Relaxed structures from a DFT study of the Ga vacancy at the threading screw (c-type) dislocation in GaN (P63mc)

They can include metastable forms and reference structures, such as a clean host or a free molecule. Learned potentials proposed many of the starting structures, and made any amorphous part.

The defect in the dipole's cell (Ga335N336, net moment 1 μB), relaxed in r2SCAN:
671
Lattice="17.5781 -19.2567 2.5678 20.6375 19.2567 -2.5087 0 0 10.3674" pbc="T T T"
N 15.375 13.295 -1.363
N 16.968 10.53 -1.327
N 23.313 10.557 -1.305
N 24.884 13.334 -1.29
N 20.138 10.55 -1.238
N 18.531 13.316 -1.168
N 21.708 13.326 -1.15
N 23.269 16.099 -0.98
Ga 13.758 8.689 -0.91
Ga 26.527 8.73 -0.899
N 20.086 16.09 -0.924
Ga 15.347 11.447 -0.783
Ga 15.36 5.941 -0.662
Ga 24.963 5.954 -0.703
Ga 16.951 8.697 -0.68
Ga 23.343 8.716 -0.676
Ga 24.921 11.48 -0.735
Ga 20.147 8.711 -0.601
Ga 18.534 11.459 -0.607
Ga 21.729 11.468 -0.593
Ga 18.564 5.954 -0.519
Ga 21.764 5.962 -0.531
Ga 16.919 14.211 -0.542
Ga 23.307 14.226 -0.503
Ga 23.397 3.211 -0.386
Ga 20.111 14.216 -0.443
Ga 16.981 3.205 -0.34
Ga 20.188 3.211 -0.302
N 4.23 3.235 -0.241
Ga 18.486 16.96 -0.208
Ga 21.677 16.968 -0.209
Ga 12.205 0.462 0.015
Ga 15.409 0.465 -0.019
Ga 18.615 0.465 -0.017
Ga 21.835 0.47 -0.028
N 32.784 3.232 0.034
N 7.486 3.223 0.063
N 9.259 0.387 0.235
Ga 2.61 2.286 0.244
Ga 23.434 -2.265 0.348
Ga 5.814 2.284 0.36
Ga 34.415 2.263 0.42
N 28.304 -3.209 0.533
Ga 13.835 -2.278 0.475
N 9.052 5.941 0.505
N 31.233 5.991 0.475
Ga 26.648 -2.247 0.575
N 29.583 3.273 0.631
Ga 31.222 2.274 0.692
N 10.623 8.694 0.702
N 29.656 8.747 0.728
Ga 25.004 -5.015 0.774
N 8.943 -3.136 0.774
N 10.741 3.207 0.807
N 7.423 -5.915 0.917
Ga 12.246 -5.014 0.903
Ga 10.633 -2.238 0.934
Ga 9.048 2.383 0.872
Ga 7.39 5.026 0.876
Ga 32.862 5.03 0.862
N 28.068 5.987 0.911
N 12.229 5.936 0.973
N 13.8 8.689 1.046
Ga 10.65 -7.759 1.137
Ga 26.572 -7.793 1.086
N 26.486 8.742 1.056
Ga 28.162 -5.027 1.21
N 31.383 -3.178 1.197
Ga 8.987 7.771 1.153
N 15.391 11.438 1.172
N 24.894 11.503 1.221
N 5.799 -3.156 1.318
N 26.546 3.15 1.285
Ga 29.712 5.057 1.311
N 15.386 5.913 1.296
N 24.929 5.944 1.253
N 16.973 8.684 1.275
N 23.324 8.718 1.278
N 18.551 11.467 1.348
Ga 9.058 -4.975 1.359
N 13.814 3.132 1.432
Ga 10.587 5.018 1.391
N 18.572 5.927 1.437
N 21.755 5.939 1.424
N 20.148 8.704 1.354
N 21.723 11.482 1.361
N 16.96 14.233 1.414
Ga 7.474 -7.762 1.493
Ga 29.744 -7.804 1.462
N 28.405 0.311 1.52
Ga 12.169 7.778 1.541
Ga 28.115 7.818 1.533
N 20.122 14.242 1.512
N 23.294 14.258 1.453
N 34.49 -3.164 1.564
Ga 29.752 -2.242 1.563
N 16.996 3.159 1.618
N 23.376 3.169 1.572
Ga 31.325 -5.044 1.715
N 7.153 -0.363 1.667
Ga 28.181 2.246 1.722
N 20.187 3.17 1.654
Ga 13.759 10.527 1.661
Ga 26.518 10.575 1.709
N 18.513 16.999 1.747
N 21.685 17.005 1.747
Ga 5.865 -5.024 1.784
N 4.141 -0.386 1.815
Ga 26.557 5.035 1.772
Ga 15.356 7.776 1.842
Ga 24.942 7.802 1.83
Ga 7.384 -2.246 1.89
N 0.986 -0.404 1.871
N 32.818 -0.374 1.927
N 15.433 0.392 1.938
N 18.62 0.413 1.94
N 21.822 0.414 1.93
N 25.042 0.391 1.864
Ga 13.763 5.022 1.865
Ga 16.951 10.524 1.904
Ga 23.332 10.559 1.923
Ga 15.359 13.252 1.871
Ga 24.917 13.325 1.938
N 36.014 -0.405 1.953
N 12.26 0.289 1.97
Ga 12.239 2.218 2.049
Ga 18.555 7.785 1.993
Ga 21.75 7.798 1.989
Ga 20.138 10.546 1.992
N 29.555 -0.326 2.129
Ga 16.967 5.036 2.088
Ga 20.168 5.043 2.143
Ga 23.365 5.046 2.052
Ga 18.527 13.292 2.062
Ga 21.719 13.305 2.078
Ga 4.229 -2.276 2.194
N 20.23 -2.33 2.24
Ga 32.877 -2.296 2.207
Ga 24.986 2.293 2.212
N 2.6 2.351 2.201
Ga 23.299 16.063 2.246
N 15.362 -16.036 2.331
N 18.583 -16.029 2.266
N 17.032 -2.336 2.266
N 23.437 -2.334 2.307
Ga 8.8 0.345 2.313
Ga 15.399 2.285 2.306
N 5.793 2.38 2.31
Ga 20.098 16.048 2.304
N 13.846 -2.358 2.427
Ga 18.591 2.295 2.376
Ga 21.789 2.299 2.358
N 34.414 2.336 2.382
N 16.988 -13.293 2.512
N 20.201 -13.29 2.518
N 18.623 -5.07 2.474
N 21.823 -5.067 2.52
N 18.605 -10.551 2.608
N 17.014 -7.81 2.626
N 20.216 -7.809 2.612
N 15.426 -5.075 2.578
N 26.669 -2.359 2.564
Ga 2.573 0.461 2.601
Ga 5.7 0.474 2.59
N 13.781 -13.285 2.663
N 23.419 -13.296 2.696
N 21.813 -10.551 2.685
N 15.401 -10.548 2.686
N 25.022 -5.059 2.73
Ga 13.858 -0.456 2.745
Ga 17.029 -0.452 2.684
Ga 26.604 -0.454 2.655
Ga 20.218 -0.448 2.673
Ga 23.416 -0.444 2.672
Ga 34.431 0.435 2.734
Ga 31.333 0.535 2.745
Ga 37.614 0.451 2.689
N 31.209 2.409 2.683
Ga 16.983 -16.977 2.823
N 13.816 -7.806 2.792
N 23.418 -7.806 2.752
N 8.961 2.272 2.829
N 7.419 5.057 2.83
N 32.838 5.076 2.82
N 25.017 -10.559 2.919
N 12.202 -10.523 2.909
N 12.234 -5.083 2.856
N 10.679 -2.416 2.894
N 26.606 -7.81 3.042
Ga 18.632 -3.2 2.962
Ga 21.823 -3.192 2.99
Ga 4.188 3.209 2.985
Ga 15.402 -14.23 3.138
Ga 18.594 -14.225 3.07
N 10.609 -7.759 3.095
Ga 15.455 -3.205 3.058
Ga 10.719 -0.53 3.103
N 9.033 7.761 3.112
Ga 21.784 -14.225 3.154
Ga 17.011 -11.472 3.241
Ga 20.198 -11.469 3.243
Ga 17.035 -5.957 3.196
Ga 20.218 -5.952 3.172
N 28.207 -5.084 3.166
Ga 25.019 -3.174 3.159
Ga 15.432 -8.715 3.34
Ga 18.616 -8.713 3.254
Ga 21.8 -8.71 3.32
Ga 23.401 -5.946 3.301
N 9.005 -4.983 3.321
Ga 7.371 3.176 3.275
Ga 32.857 3.202 3.26
N 29.64 5.04 3.271
Ga 13.825 -11.464 3.39
Ga 23.383 -11.473 3.405
N 29.789 -7.81 3.419
Ga 13.857 -5.965 3.379
Ga 12.305 -3.232 3.359
N 10.63 4.968 3.353
Ga 24.977 -8.72 3.54
N 7.429 -7.744 3.451
N 29.927 -2.506 3.527
N 12.209 7.748 3.499
N 28.071 7.804 3.49
Ga 12.24 -8.691 3.567
Ga 26.561 -5.965 3.615
N 13.79 10.526 3.617
Ga 10.652 -11.447 3.678
Ga 10.654 -5.922 3.722
N 31.409 -5.091 3.669
N 5.833 -4.973 3.743
Ga 28.188 -3.263 3.726
N 28.003 2.22 3.708
N 26.484 5.026 3.733
Ga 8.98 5.92 3.729
Ga 31.29 5.96 3.701
N 26.484 10.572 3.666
N 7.417 -2.167 3.849
N 13.806 4.983 3.822
N 15.383 7.761 3.797
N 24.905 7.796 3.786
N 15.358 13.311 3.824
Ga 9.061 -8.68 3.896
Ga 28.153 -8.725 3.879
Ga 29.67 3.206 3.856
N 18.56 7.778 3.947
N 21.733 7.791 3.944
Ga 10.576 8.694 3.929
N 16.961 10.538 3.858
N 20.133 10.555 3.946
N 23.309 10.563 3.878
N 24.882 13.336 3.895
Ga 9.072 -3.156 3.979
N 12.249 2.178 3.994
Ga 10.569 3.135 3.999
N 16.981 5.009 4.042
N 23.326 5.03 4.007
Ga 29.702 8.732 3.956
N 18.523 13.324 4.018
N 21.703 13.33 4.034
Ga 29.749 -5.984 4.063
Ga 7.47 -5.92 4.144
N 20.157 5.022 4.097
Ga 28.116 5.978 4.138
N 32.946 -2.257 4.161
N 4.234 -2.23 4.151
Ga 29.74 -0.767 4.179
N 24.904 2.265 4.17
Ga 12.161 5.926 4.199
N 23.265 16.101 4.204
N 15.398 2.246 4.261
N 18.58 2.262 4.331
N 21.755 2.267 4.313
Ga 13.755 8.695 4.274
Ga 26.523 8.734 4.285
N 20.076 16.095 4.262
Ga 15.34 11.458 4.403
Ga 24.919 11.482 4.45
Ga 31.369 -3.323 4.473
Ga 5.88 -3.169 4.542
N 5.829 0.533 4.524
Ga 26.531 3.241 4.508
Ga 15.356 5.945 4.522
Ga 24.941 5.978 4.481
Ga 16.947 8.702 4.504
Ga 23.336 8.725 4.507
N 16.996 -0.488 4.64
N 20.186 -0.484 4.629
N 23.35 -0.487 4.628
N 26.457 -0.478 4.612
N 2.612 0.499 4.556
N 37.623 0.487 4.647
Ga 20.142 8.716 4.583
Ga 18.528 11.465 4.578
Ga 21.725 11.473 4.591
Ga 16.907 14.222 4.645
N 13.786 -0.504 4.702
N 31.215 0.401 4.729
N 34.417 0.472 4.696
Ga 13.755 3.196 4.654
Ga 18.557 5.959 4.665
Ga 21.751 5.972 4.653
Ga 20.105 14.22 4.743
Ga 23.304 14.228 4.682
N 16.981 -16.919 4.78
Ga 34.488 -3.221 4.79
Ga 27.985 0.595 4.843
Ga 16.972 3.209 4.844
Ga 23.354 3.232 4.798
N 18.613 -3.225 4.918
N 21.819 -3.225 4.947
Ga 7.494 -0.4 4.905
N 4.233 3.236 4.942
Ga 20.169 3.218 4.882
N 18.593 -14.178 5.024
N 15.402 -3.226 5.015
Ga 4.233 -0.446 5.048
Ga 18.469 16.966 4.98
Ga 21.67 16.97 4.976
N 15.391 -14.184 5.094
N 21.793 -14.169 5.108
N 20.22 -5.965 5.127
N 25.027 -3.22 5.117
Ga 1.019 -0.458 5.101
N 10.462 -0.402 5.087
Ga 24.915 0.503 5.111
N 17.001 -11.444 5.195
N 20.206 -11.441 5.196
N 18.612 -8.704 5.208
N 17.012 -5.964 5.151
Ga 32.822 -0.511 5.187
Ga 36.031 -0.473 5.189
Ga 12.202 0.462 5.199
Ga 15.4 0.466 5.165
Ga 18.593 0.467 5.168
Ga 21.772 0.475 5.161
N 7.487 3.224 5.247
N 32.784 3.199 5.22
N 13.8 -11.441 5.346
N 15.405 -8.702 5.294
N 21.818 -8.707 5.275
N 13.799 -5.954 5.336
N 23.428 -5.966 5.258
N 12.17 -3.197 5.324
N 23.41 -11.453 5.36
N 9.258 0.387 5.419
Ga 2.614 2.286 5.428
Ga 18.581 -16.053 5.493
N 12.199 -8.691 5.524
N 25.02 -8.722 5.497
Ga 17.02 -2.282 5.495
Ga 20.211 -2.28 5.468
Ga 23.396 -2.27 5.535
Ga 5.816 2.285 5.544
Ga 15.393 -16.063 5.554
N 10.607 -11.45 5.635
N 26.627 -5.96 5.573
Ga 34.435 2.256 5.606
Ga 17.001 -13.304 5.741
Ga 20.186 -13.299 5.746
N 10.589 -5.923 5.683
Ga 18.619 -5.034 5.704
Ga 21.807 -5.031 5.749
N 28.255 -3.165 5.678
Ga 13.832 -2.279 5.659
N 9.052 5.943 5.689
N 31.236 5.979 5.656
Ga 18.605 -10.545 5.838
N 28.2 -8.733 5.836
Ga 20.208 -7.789 5.842
Ga 15.432 -5.033 5.808
Ga 26.57 -2.261 5.783
N 29.601 3.212 5.812
Ga 13.824 -13.299 5.89
Ga 23.373 -13.306 5.922
Ga 15.421 -10.544 5.916
Ga 21.792 -10.546 5.914
N 9.018 -8.687 5.853
Ga 17.021 -7.789 5.857
Ga 31.254 2.215 5.924
N 10.623 8.698 5.885
N 29.658 8.741 5.912
Ga 13.835 -7.783 6.022
Ga 23.395 -7.789 5.981
N 29.784 -5.955 6.017
Ga 24.986 -5.021 5.959
N 8.942 -3.136 5.958
N 10.741 3.208 5.991
Ga 32.863 5.013 6.047
Ga 24.98 -10.558 6.147
Ga 12.239 -10.533 6.136
N 7.422 -5.914 6.101
Ga 12.245 -5.014 6.087
Ga 10.632 -2.238 6.118
Ga 9.048 2.383 6.057
Ga 7.391 5.027 6.06
N 28.072 5.973 6.091
N 12.228 5.939 6.156
N 13.798 8.695 6.23
N 26.489 8.738 6.24
Ga 10.649 -7.759 6.321
Ga 26.571 -7.785 6.271
Ga 8.988 7.773 6.337
Ga 28.151 -4.985 6.395
N 31.327 -3.141 6.397
N 24.921 5.955 6.438
N 15.386 11.452 6.356
N 24.894 11.503 6.405
Ga 9.057 -4.975 6.544
N 5.797 -3.155 6.502
N 26.517 3.181 6.472
Ga 29.721 5.036 6.476
N 15.385 5.916 6.479
N 16.971 8.689 6.459
N 20.146 8.708 6.538
N 23.321 8.722 6.463
N 18.547 11.475 6.532
N 21.72 11.485 6.545
Ga 29.738 -7.791 6.647
N 13.813 3.133 6.616
Ga 10.587 5.019 6.575
N 18.569 5.93 6.62
N 21.75 5.944 6.609
N 16.95 14.251 6.599
N 23.292 14.259 6.637
Ga 7.473 -7.76 6.677
N 34.466 -3.151 6.749
Ga 12.169 7.781 6.724
Ga 28.119 7.81 6.716
N 20.117 14.247 6.696
N 28.16 0.411 6.784
N 16.993 3.161 6.802
N 20.181 3.173 6.839
N 23.362 3.178 6.756
Ga 13.756 10.535 6.843
Ga 31.304 -5.02 6.914
Ga 29.701 -2.152 6.903
N 7.151 -0.363 6.852
Ga 26.519 10.573 6.893
N 18.496 17.006 6.933
N 21.678 17.007 6.931
Ga 5.864 -5.023 6.968
N 4.138 -0.385 6.999
Ga 28.16 2.34 6.981
Ga 13.762 5.024 7.048
Ga 26.547 5.056 6.97
Ga 15.354 7.779 7.025
Ga 24.939 7.809 7.017
Ga 7.382 -2.246 7.074
N 0.978 -0.403 7.058
N 35.987 -0.399 7.148
N 15.43 0.392 7.122
N 18.613 0.414 7.126
N 21.804 0.417 7.12
N 24.991 0.409 7.07
Ga 16.946 10.531 7.086
Ga 23.33 10.562 7.108
Ga 15.346 13.274 7.051
Ga 24.915 13.325 7.121
N 32.72 -0.349 7.16
N 12.258 0.289 7.155
Ga 12.239 2.219 7.234
Ga 23.359 5.053 7.239
Ga 18.553 7.789 7.177
Ga 21.747 7.802 7.174
Ga 20.135 10.55 7.175
Ga 18.518 13.301 7.244
Ga 16.966 5.037 7.272
Ga 20.165 5.045 7.328
Ga 21.715 13.309 7.261
N 18.588 -16.028 7.449
Ga 4.226 -2.275 7.378
N 20.221 -2.329 7.424
Ga 32.842 -2.273 7.407
N 29.283 -0.242 7.422
Ga 24.971 2.307 7.408
N 2.601 2.351 7.384
Ga 23.294 16.065 7.43
N 15.371 -16.035 7.511
N 17.028 -2.336 7.45
N 23.418 -2.329 7.492
Ga 8.799 0.345 7.497
Ga 15.398 2.286 7.49
Ga 21.783 2.302 7.544
N 5.793 2.38 7.494
Ga 20.086 16.055 7.487
N 13.843 -2.359 7.611
Ga 18.589 2.296 7.561
N 34.421 2.337 7.561
N 16.989 -13.293 7.696
N 20.202 -13.289 7.701
N 18.62 -5.071 7.659
N 21.819 -5.067 7.704
N 26.624 -2.328 7.74
N 13.78 -13.293 7.848
N 18.605 -10.551 7.792
N 17.012 -7.812 7.81
N 20.215 -7.809 7.796
N 15.424 -5.076 7.762
Ga 2.567 0.461 7.786
Ga 5.698 0.474 7.774
N 23.42 -13.295 7.88
N 15.399 -10.551 7.87
N 21.814 -10.55 7.869
N 23.417 -7.805 7.937
N 25.013 -5.053 7.915
Ga 13.857 -0.456 7.929
Ga 17.026 -0.452 7.87
Ga 20.212 -0.448 7.861
Ga 23.406 -0.439 7.87
Ga 26.598 -0.421 7.866
Ga 34.363 0.437 7.925
Ga 37.595 0.451 7.876
N 31.224 2.345 7.885
Ga 16.991 -16.977 8.007
N 13.815 -7.808 7.976
N 12.233 -5.084 8.04
N 8.961 2.271 8.014
N 7.419 5.057 8.014
N 32.838 5.063 8.001
N 25.017 -10.557 8.103
N 12.202 -10.528 8.092
Ga 18.629 -3.2 8.147
N 10.678 -2.417 8.079
Ga 31.053 0.433 8.099
N 26.605 -7.801 8.227
Ga 15.453 -3.206 8.242
Ga 21.816 -3.192 8.175
Ga 4.188 3.209 8.168
Ga 15.405 -14.231 8.324
Ga 18.596 -14.224 8.254
Ga 21.785 -14.224 8.338
N 10.609 -7.761 8.278
Ga 25.014 -3.167 8.343
Ga 10.718 -0.53 8.287
N 9.034 7.76 8.295
Ga 17.011 -11.473 8.425
Ga 20.199 -11.468 8.427
Ga 18.615 -8.713 8.438
Ga 17.033 -5.959 8.38
Ga 20.216 -5.953 8.356
N 28.196 -5.046 8.353
Ga 32.856 3.177 8.437
N 29.658 5.056 8.433
Ga 15.43 -8.717 8.524
Ga 21.8 -8.71 8.504
Ga 23.399 -5.945 8.486
N 9.005 -4.983 8.505
Ga 12.304 -3.233 8.543
Ga 7.371 3.176 8.459
N 10.632 4.967 8.537
Ga 13.823 -11.469 8.574
Ga 23.384 -11.472 8.589
N 29.786 -7.797 8.603
N 7.429 -7.745 8.634
Ga 13.856 -5.966 8.562
Ga 24.979 -8.716 8.723
N 12.211 7.745 8.683
N 28.075 7.8 8.672
Ga 12.24 -8.694 8.751
Ga 26.564 -5.95 8.793
N 29.879 -2.346 8.775
N 13.796 10.518 8.8
N 26.486 10.568 8.849
Ga 10.653 -11.454 8.861
Ga 10.653 -5.923 8.906
N 31.398 -5.058 8.857
N 5.833 -4.974 8.927
Ga 28.244 -3.203 8.926
N 28.138 2.176 8.921
N 26.515 4.991 8.927
Ga 8.981 5.918 8.912
Ga 31.301 5.967 8.883
N 7.416 -2.168 9.033
Ga 29.726 3.238 9.034
N 13.808 4.981 9.006
N 15.387 7.757 8.981
N 24.913 7.782 8.973
Ga 9.062 -8.684 9.079
Ga 28.153 -8.718 9.062
N 18.565 7.773 9.131
N 21.739 7.784 9.128
Ga 10.577 8.689 9.112
Ga 29.704 8.731 9.139
Ga 29.743 -5.963 9.239
Ga 9.072 -3.157 9.162
N 12.252 2.178 9.179
Ga 10.571 3.134 9.184
N 16.986 5.006 9.227
N 23.342 5.016 9.193
Ga 7.47 -5.921 9.327
N 4.231 -2.23 9.335
N 20.167 5.016 9.282
Ga 28.128 5.973 9.323
N 32.918 -2.219 9.354
N 15.404 2.245 9.445
N 24.964 2.252 9.357
Ga 12.163 5.924 9.383
N 18.594 2.261 9.516
N 21.783 2.264 9.499
Ga 31.297 -3.24 9.61
Ga 5.878 -3.169 9.726
N 2.603 0.498 9.74
N 5.826 0.532 9.708
Ga 26.623 3.172 9.693
N 17.011 -0.487 9.826
N 20.224 -0.479 9.818
N 23.456 -0.474 9.826
N 26.763 -0.44 9.811
Ga 28.635 0.34 9.82
N 37.598 0.487 9.833
Ga 13.76 3.195 9.838
N 13.792 -0.503 9.886
N 34.342 0.483 9.882
N 16.981 -16.919 9.964
Ga 34.459 -3.197 9.973
N 18.624 -3.221 10.103
N 21.843 -3.216 10.133
Ga 7.493 -0.399 10.089
N 30.943 0.501 10.064
N 18.593 -14.178 10.209
N 15.407 -3.225 10.199
Ga 4.228 -0.446 10.23
N 15.393 -14.186 10.279
N 21.794 -14.17 10.291
N 17.015 -5.962 10.335
N 20.227 -5.961 10.311
N 25.077 -3.205 10.309
Ga 1.003 -0.456 10.281
Ga 32.666 -0.457 10.328
N 10.464 -0.401 10.27
Ga 25.105 0.475 10.266
N 17.002 -11.444 10.379
N 20.207 -11.44 10.38
N 18.614 -8.702 10.392
N 23.439 -5.96 10.443
Ga 35.983 -0.462 10.358
N 23.41 -11.453 10.543
N 13.801 -11.444 10.529
N 15.406 -8.702 10.478
N 21.821 -8.704 10.459
N 13.802 -5.953 10.519
N 12.172 -3.196 10.507
Ga 15.392 -16.066 10.739
Ga 18.581 -16.054 10.677
N 12.201 -8.689 10.707
N 25.021 -8.724 10.68
Ga 17.028 -2.281 10.678
Ga 20.227 -2.278 10.651
N 10.613 -11.445 10.817
N 26.634 -5.97 10.754
Ga 17.001 -13.305 10.925
Ga 20.186 -13.298 10.93
N 10.59 -5.923 10.866
Ga 18.624 -5.032 10.888
Ga 21.816 -5.026 10.932
Ga 18.606 -10.544 11.021
N 9.019 -8.687 11.036
N 28.203 -8.738 11.02
Ga 17.023 -7.788 11.04
Ga 20.211 -7.786 11.025
Ga 15.435 -5.031 10.991
Ga 13.822 -13.305 11.072
Ga 23.373 -13.306 11.105
Ga 15.421 -10.545 11.099
Ga 21.794 -10.544 11.098
Ga 13.837 -7.781 11.206
Ga 23.399 -7.786 11.165
N 29.801 -5.973 11.198
Ga 24.98 -10.56 11.33
Ga 12.242 -10.531 11.32
